Relaxed crystal structures

FeSO4 (Pnma), relaxed in r2SCAN+U+rVV10:
{"group": "Pnma", "cell": {"a": 8.74, "b": 6.741, "c": 4.774}, "sites": [["Fe", "4a", 0, 0, 0], ["S", "4c", 0.1784, 0.25, 0.4794], ["O", "4c", 0.1238, 0.25, 0.774], ["O", "4c", 0.3497, 0.25, 0.4679], ["O", "8d", 0.1257, 0.0681, 0.3409]]}

NaFe2O4 (P-1), relaxed in r2SCAN+U+rVV10:
{"group": "P-1", "cell": {"a": 2.998, "b": 5.058, "c": 5.682, "alpha": 72.96, "beta": 89.67, "gamma": 88.56}, "sites": [["Na", "1a", 0, 0, 0], ["Fe", "1f", 0.5, 0, 0.5], ["Fe", "1g", 0, 0.5, 0.5], ["O", "2i", 0.0544, 0.2192, 0.3123], ["O", "2i", 0.4963, 0.7451, 0.3127]]}

KFe2O4 (P-1), relaxed in r2SCAN+U+rVV10:
{"group": "P-1", "cell": {"a": 5.083, "b": 5.975, "c": 6.494, "alpha": 89.26, "beta": 105.25, "gamma": 88.49}, "sites": [["Fe", "1a", 0, 0, 0], ["Fe", "1c", 0, 0.5, 0], ["Fe", "2i", 0.4953, 0.2498, -0.0124], ["K", "2i", 0.6922, 0.2475, 0.4996], ["O", "2i", 0.3723, 0.0026, 0.1614], ["O", "2i", 0.3723, 0.4977, 0.1609], ["O", "2i", 0.8928, 0.2186, 0.1607], ["O", "2i", 0.897, 0.7177, 0.1666]]}

Na2Fe3O6 (C2/m), relaxed in r2SCAN+U+rVV10:
{"group": "C2/m", "cell": {"a": 5.235, "b": 8.793, "c": 5.713, "beta": 108.62}, "sites": [["Fe", "2a", 0, 0, 0], ["Fe", "4g", 0, 0.3325, 0], ["Na", "4h", 0, 0.1685, 0.5], ["O", "4i", 0.2742, 0, 0.8159], ["O", "8j", 0.7789, 0.1738, 0.8042]]}

Na2Fe3O6 (P-1), relaxed in r2SCAN+U+rVV10:
{"group": "P-1", "cell": {"a": 3.006, "b": 7.773, "c": 6.359, "alpha": 120.58, "beta": 90.38, "gamma": 100.2}, "sites": [["Fe", "1a", 0, 0, 0], ["Fe", "2i", 0.6729, 0.3289, -0.0122], ["Na", "2i", 0.6566, 0.3036, 0.4974], ["O", "2i", 0.57, 0.0243, 0.8147], ["O", "2i", 0.1535, 0.2939, 0.1931], ["O", "2i", 0.1871, 0.3633, 0.8051]]}

CaFe2O4 (P21/m), relaxed in r2SCAN+U+rVV10:
{"group": "P2_1/m", "cell": {"a": 5.159, "b": 5.934, "c": 5.786, "beta": 106.78}, "sites": [["Fe", "2a", 0, 0, 0], ["Fe", "2e", 0.485, 0.25, 0.965], ["Ca", "2e", 0.6933, 0.25, 0.4954], ["O", "4f", 0.4015, 0.0036, 0.2093], ["O", "2e", 0.8763, 0.25, 0.179], ["O", "2e", 0.9053, 0.75, 0.1997]]}

Ca2Fe5O10 (C2/m), relaxed in r2SCAN+U+rVV10:
{"group": "C2/m", "cell": {"a": 5.156, "b": 14.832, "c": 5.744, "beta": 107.32}, "sites": [["Ca", "4g", 0, 0.1128, 0], ["Fe", "2c", 0, 0, 0.5], ["Fe", "4h", 0, 0.2039, 0.5], ["Fe", "4h", 0, 0.4023, 0.5], ["O", "4i", 0.2626, 0, 0.2871], ["O", "8j", 0.2126, 0.0939, 0.6859], ["O", "8j", 0.2319, 0.303, 0.6898]]}

K2Fe4O7 (P-31m), relaxed in r2SCAN+U+rVV10:
{"group": "P-31m", "cell": {"a": 5.19, "c": 6.84}, "sites": [["K", "2c", "1/3", "2/3", 0], ["Fe", "2d", "1/3", "2/3", 0.5], ["Fe", "2e", 0, 0, 0.2701], ["O", "1a", 0, 0, 0], ["O", "6k", 0.3518, 0, 0.3346]]}

NaFe2O4 (P-1), relaxed in r2SCAN+U+rVV10:
{"group": "P-1", "cell": {"a": 5.058, "b": 5.926, "c": 5.834, "alpha": 90.49, "beta": 107.79, "gamma": 88.54}, "sites": [["Fe", "1a", 0, 0, 0], ["Fe", "1c", 0, 0.5, 0], ["Fe", "2i", 0.4901, 0.2495, -0.0236], ["Na", "2i", 0.679, 0.2472, 0.4986], ["O", "2i", 0.3834, 0.0072, 0.1863], ["O", "2i", 0.3846, 0.4981, 0.1848], ["O", "2i", 0.895, 0.2228, 0.179], ["O", "2i", 0.9137, 0.7232, 0.1889]]}
